Relaxed structures: Immm Nb3B4(101) on P-3m1 La2O2Se(0001)

5 cells of Nb3B4(101) on 8 of La2O2Se(0001), with [15-1] along [5-4-10]; the film is strained by −1.2% and −2.1% in the plane and +0.8% along its normal. The learned potential PET-MAD placed the film on the substrate, for up to three pairs of terminations. DFT then relaxed up to 6 Å on each side of the interface, with the rest of the substrate held and the rest of the film rigid, and the same atoms of each slab alone.

The interface (80 B, 48 La, 60 Nb, 48 O and 24 Se atoms), relaxed in r2SCAN+rVV10:
260
Lattice="-2.037 10.5846 0 -10.185 -3.5282 0 0 0 48" pbc="T T F"
O -10.187 -1.178 7.453
O -6.113 -1.178 7.453
O -8.15 2.351 7.453
O -4.076 2.351 7.453
O -10.187 5.879 7.453
O -6.113 5.879 7.453
O -2.039 5.879 7.453
O -4.076 9.407 7.453
La -8.151 -2.352 7.998
La -10.188 1.176 7.998
La -6.114 1.176 7.998
La -2.04 1.176 7.998
La -8.151 4.704 7.998
La -4.077 4.704 7.998
La -6.114 8.232 7.998
La -2.04 8.232 7.998
Se -8.149 0.003 10.078
Se -4.075 0.003 10.078
Se -0.001 0.003 10.078
Se -10.186 3.531 10.078
Se -6.112 3.531 10.078
Se -2.038 3.531 10.078
Se -8.149 7.059 10.078
Se -4.075 7.059 10.078
La -10.185 -1.176 12.152
La -6.111 -1.176 12.152
La -8.148 2.352 12.152
La -4.074 2.352 12.152
La -10.185 5.88 12.152
La -6.111 5.88 12.152
La -2.037 5.88 12.152
La -4.074 9.408 12.152
O -8.148 -2.352 12.782
O -10.185 1.176 12.782
O -6.111 1.176 12.782
O -2.037 1.176 12.782
O -8.148 4.704 12.782
O -4.074 4.704 12.782
O -6.111 8.232 12.782
O -2.037 8.232 12.782
O -10.185 -1.176 14.552
O -6.111 -1.176 14.552
O -8.148 2.352 14.552
O -4.074 2.352 14.552
O -10.185 5.88 14.552
O -6.111 5.88 14.552
O -2.037 5.88 14.552
O -4.074 9.408 14.552
La -8.148 -2.352 15.182
La -10.185 1.176 15.182
La -6.111 1.176 15.182
La -2.037 1.176 15.182
La -8.148 4.704 15.182
La -4.074 4.704 15.182
La -6.111 8.232 15.182
La -2.037 8.232 15.182
Se -8.148 0 17.243
Se -4.074 0 17.243
Se 0 0 17.243
Se -10.185 3.528 17.243
Se -6.111 3.528 17.243
Se -2.037 3.528 17.243
Se -8.148 7.056 17.243
Se -4.074 7.056 17.243
La -10.185 -1.176 19.304
La -6.111 -1.176 19.304
La -8.148 2.352 19.304
La -4.074 2.352 19.304
La -10.185 5.88 19.304
La -6.111 5.88 19.304
La -2.037 5.88 19.304
La -4.074 9.408 19.304
O -8.148 -2.352 19.934
O -10.185 1.176 19.934
O -6.111 1.176 19.934
O -2.037 1.176 19.934
O -8.148 4.704 19.934
O -4.074 4.704 19.934
O -6.111 8.232 19.934
O -2.037 8.232 19.934
O -10.185 -1.176 21.704
O -6.111 -1.176 21.704
O -8.148 2.352 21.704
O -4.074 2.352 21.704
O -10.185 5.88 21.704
O -6.111 5.88 21.704
O -2.037 5.88 21.704
O -4.074 9.408 21.704
La -10.165 1.168 22.322
La -6.119 1.184 22.343
La -2.02 1.163 22.322
La -8.137 4.708 22.326
La -4.078 4.707 22.335
La -6.108 8.221 22.326
La -2.047 8.235 22.343
La -8.153 -2.349 22.355
Se -4.077 -0.01 24.347
Se -10.178 3.535 24.349
Se -1.985 3.497 24.289
Se -6.129 3.555 24.379
Se -8.184 7.077 24.436
Se -4.106 7.058 24.379
Se -8.111 -0.035 24.485
Se -12.173 7.041 24.485
La -3.959 2.381 26.23
La -2.005 5.763 26.231
La -5.917 -1.165 26.363
La -10.095 5.709 26.364
La -8.227 2.387 26.563
La -6.216 5.941 26.614
La -4.144 9.458 26.562
O -10.189 1.223 26.734
O -2.081 1.155 26.732
La -10.294 -1.115 26.771
O -8.151 4.693 26.793
O -6.104 8.241 26.791
O -4.151 4.746 27.1
O -6.051 1.562 27.167
O -2.349 7.981 27.17
O -8.425 -2.198 27.636
B -5.041 -0.472 29.022
B -3.398 2.387 29.006
B -10.266 4.591 29.021
B -1.735 5.268 29.006
B -8.539 7.275 29.005
Nb -5.561 1.66 29.087
Nb -3.845 4.566 29.061
Nb -2.188 7.505 29.088
Nb -7.247 -1.176 29.217
Nb -10.76 6.854 29.219
B -5.952 5.782 29.842
B -9.267 0.138 29.852
B -0.685 0.89 29.852
B -7.625 2.954 29.865
B -4.34 8.645 29.866
Nb -8.363 5.278 30.117
Nb -6.721 8.122 30.118
Nb -3.101 0.353 30.161
Nb -10.01 2.499 30.16
Nb -1.468 3.193 30.196
B -5.495 -0.156 30.631
B -3.874 2.68 30.621
B -10.766 4.826 30.631
B -2.227 5.533 30.621
B -9.085 7.59 30.621
Nb -7.562 1.047 31.111
Nb -5.919 3.867 31.094
Nb -4.277 6.711 31.094
Nb -2.656 9.543 31.112
Nb -9.187 -1.759 31.165
B -9.789 0.47 31.51
B -1.234 1.176 31.51
B -8.142 3.277 31.513
B -6.495 6.096 31.494
B -4.878 8.931 31.514
B -4.338 -0.802 31.908
B -2.724 2.027 31.912
B -9.628 4.147 31.908
B -1.086 4.863 31.912
B -7.983 6.954 31.905
Nb -6.572 -1.399 32.287
Nb -4.951 1.427 32.291
Nb -3.316 4.259 32.286
Nb -10.228 6.38 32.287
Nb -1.681 7.092 32.291
B -8.689 -0.161 32.871
B -0.137 0.54 32.871
B -7.054 2.651 32.861
B -5.421 5.475 32.852
B -3.792 8.302 32.861
Nb -2.494 0.018 33.26
Nb -9.416 2.141 33.26
Nb -0.869 2.847 33.27
Nb -7.777 4.956 33.257
Nb -6.149 7.776 33.257
B -4.855 -0.504 33.663
B -3.23 2.325 33.662
B -10.147 4.443 33.663
B -1.599 5.15 33.662
B -8.513 7.258 33.665
Nb -8.603 -2.095 34.247
Nb -6.974 0.727 34.243
Nb -5.346 3.551 34.239
Nb -3.716 6.375 34.239
Nb -2.085 9.196 34.243
B -9.197 0.132 34.608
B -0.642 0.838 34.608
B -7.568 2.955 34.608
B -5.938 5.777 34.608
B -4.309 8.6 34.608
B -3.771 -1.121 34.999
B -10.696 0.996 34.999
B -2.141 1.702 34.999
B -9.067 3.819 34.999
B -7.437 6.641 34.999
Nb -5.993 -1.729 35.375
Nb -4.363 1.093 35.375
Nb -11.289 3.21 35.375
Nb -2.733 3.916 35.375
Nb -9.659 6.033 35.375
B -9.737 -3.319 35.933
B -8.108 -0.497 35.933
B -6.478 2.326 35.933
B -4.848 5.149 35.933
B -3.219 7.971 35.933
Nb -10.474 -1.013 36.341
Nb -1.919 -0.308 36.341
Nb -8.844 1.809 36.341
Nb -7.215 4.632 36.341
Nb -5.585 7.454 36.341
B -4.281 -0.831 36.737
B -2.652 1.992 36.737
B -9.578 4.108 36.737
B -1.022 4.814 36.737
B -7.948 6.931 36.737
Nb -8.022 -2.431 37.326
Nb -6.392 0.391 37.326
Nb -4.763 3.214 37.326
Nb -11.688 5.331 37.326
Nb -3.133 6.036 37.326
B -10.249 -3.028 37.697
B -8.62 -0.205 37.697
B -6.99 2.617 37.697
B -5.36 5.44 37.697
B -3.731 8.263 37.697
B -10.108 0.652 38.068
B -1.552 1.358 38.068
B -8.478 3.475 38.068
B -6.848 6.297 38.068
B -5.219 9.12 38.068
Nb -3.78 0.763 38.485
Nb -10.705 2.88 38.485
Nb -2.15 3.585 38.485
Nb -9.076 5.702 38.485
Nb -7.446 8.525 38.485
B -7.505 -0.849 38.977
B -5.875 1.974 38.977
B -4.246 4.797 38.977
B -11.171 6.913 38.977
B -2.616 7.619 38.977
Nb -9.901 -1.348 39.471
Nb -8.271 1.475 39.471
Nb -6.642 4.297 39.471
Nb -5.012 7.12 39.471
Nb -3.382 9.942 39.471
B -3.704 -1.163 39.711
B -10.63 0.954 39.711
B -2.075 1.66 39.711
B -9.001 3.777 39.711
B -7.371 6.599 39.711
Nb -5.852 0.08 40.39
Nb -4.223 2.903 40.39
Nb -11.149 5.02 40.39
Nb -2.593 5.725 40.39
Nb -9.519 7.842 40.39
B -7.941 -0.594 40.621
B -6.312 2.229 40.621
B -4.682 5.051 40.621
B -11.608 7.168 40.621
B -3.053 7.874 40.621

The strained slab of Immm Nb3B4(101) alone (80 B and 60 Nb atoms), relaxed in r2SCAN+rVV10:
140
Lattice="-2.037 10.5846 0 -10.185 -3.5282 0 0 0 25.6" pbc="T T F"
B -4.985 -0.422 6.959
B -3.356 2.401 6.959
B -10.282 4.518 6.959
B -1.726 5.223 6.959
B -8.652 7.34 6.959
Nb -7.088 -1.089 7.221
Nb -5.458 1.733 7.221
Nb -3.829 4.556 7.221
Nb -10.755 6.673 7.221
Nb -2.199 7.378 7.221
B -9.199 0.129 7.885
B -0.643 0.835 7.885
B -7.569 2.952 7.885
B -5.939 5.774 7.885
B -4.31 8.597 7.885
Nb -3.028 0.33 8.126
Nb -9.953 2.447 8.126
Nb -1.398 3.152 8.126
Nb -8.324 5.269 8.126
Nb -6.694 8.092 8.126
B -5.432 -0.164 8.609
B -3.802 2.658 8.609
B -10.728 4.775 8.609
B -2.172 5.481 8.609
B -9.098 7.598 8.609
Nb -9.146 -1.783 9.122
Nb -7.517 1.04 9.122
Nb -5.887 3.862 9.122
Nb -4.258 6.685 9.122
Nb -2.628 9.507 9.122
B -9.741 0.442 9.518
B -1.185 1.148 9.518
B -8.111 3.265 9.518
B -6.481 6.087 9.518
B -4.852 8.91 9.518
B -4.302 -0.816 9.89
B -2.672 2.006 9.89
B -9.598 4.123 9.89
B -1.042 4.829 9.89
B -7.968 6.946 9.89
Nb -6.537 -1.408 10.274
Nb -4.908 1.415 10.274
Nb -3.278 4.237 10.274
Nb -10.204 6.354 10.274
Nb -1.649 7.06 10.274
B -10.283 -3.008 10.87
B -8.654 -0.185 10.87
B -7.024 2.637 10.87
B -5.394 5.46 10.87
B -3.765 8.283 10.87
Nb -2.46 0.002 11.254
Nb -9.385 2.119 11.254
Nb -0.83 2.825 11.254
Nb -7.756 4.942 11.254
Nb -6.126 7.764 11.254
B -4.824 -0.517 11.659
B -3.194 2.305 11.659
B -10.12 4.422 11.659
B -1.565 5.128 11.659
B -8.49 7.245 11.659
Nb -8.57 -2.114 12.24
Nb -6.941 0.708 12.239
Nb -5.311 3.531 12.239
Nb -3.681 6.353 12.239
Nb -2.052 9.176 12.24
B -9.166 0.114 12.605
B -0.61 0.819 12.605
B -7.536 2.936 12.605
B -5.906 5.759 12.605
B -4.277 8.581 12.605
B -3.739 -1.139 12.995
B -10.665 0.977 12.995
B -2.109 1.683 12.995
B -9.035 3.8 12.995
B -7.405 6.622 12.995
Nb -5.961 -1.748 13.372
Nb -4.331 1.075 13.372
Nb -11.257 3.192 13.372
Nb -2.701 3.897 13.372
Nb -9.627 6.014 13.372
B -9.706 -3.338 13.93
B -8.076 -0.515 13.93
B -6.446 2.307 13.93
B -4.817 5.13 13.93
B -3.187 7.952 13.93
Nb -10.442 -1.032 14.338
Nb -1.887 -0.326 14.338
Nb -8.813 1.79 14.338
Nb -7.183 4.613 14.338
Nb -5.553 7.436 14.338
B -4.25 -0.85 14.734
B -2.62 1.973 14.734
B -9.546 4.09 14.734
B -0.99 4.796 14.734
B -7.916 6.912 14.734
Nb -7.99 -2.45 15.323
Nb -6.361 0.373 15.323
Nb -4.731 3.195 15.323
Nb -11.657 5.312 15.323
Nb -3.101 6.018 15.323
B -10.217 -3.046 15.694
B -8.588 -0.224 15.694
B -6.958 2.599 15.694
B -5.329 5.421 15.694
B -3.699 8.244 15.694
B -10.076 0.634 16.064
B -1.52 1.339 16.064
B -8.446 3.456 16.064
B -6.817 6.279 16.064
B -5.187 9.101 16.064
Nb -3.748 0.744 16.482
Nb -10.674 2.861 16.482
Nb -2.118 3.567 16.482
Nb -9.044 5.684 16.482
Nb -7.414 8.506 16.482
B -7.473 -0.867 16.974
B -5.843 1.955 16.974
B -4.214 4.778 16.974
B -11.14 6.895 16.974
B -2.584 7.601 16.974
Nb -9.869 -1.366 17.468
Nb -8.239 1.456 17.468
Nb -6.61 4.279 17.468
Nb -4.98 7.101 17.468
Nb -3.351 9.924 17.468
B -3.673 -1.181 17.708
B -10.598 0.935 17.708
B -2.043 1.641 17.708
B -8.969 3.758 17.708
B -7.339 6.581 17.708
Nb -5.821 0.062 18.387
Nb -4.191 2.884 18.387
Nb -11.117 5.001 18.387
Nb -2.561 5.707 18.387
Nb -9.487 7.824 18.387
B -7.91 -0.612 18.618
B -6.28 2.21 18.618
B -4.65 5.033 18.618
B -11.576 7.15 18.618
B -3.021 7.855 18.618
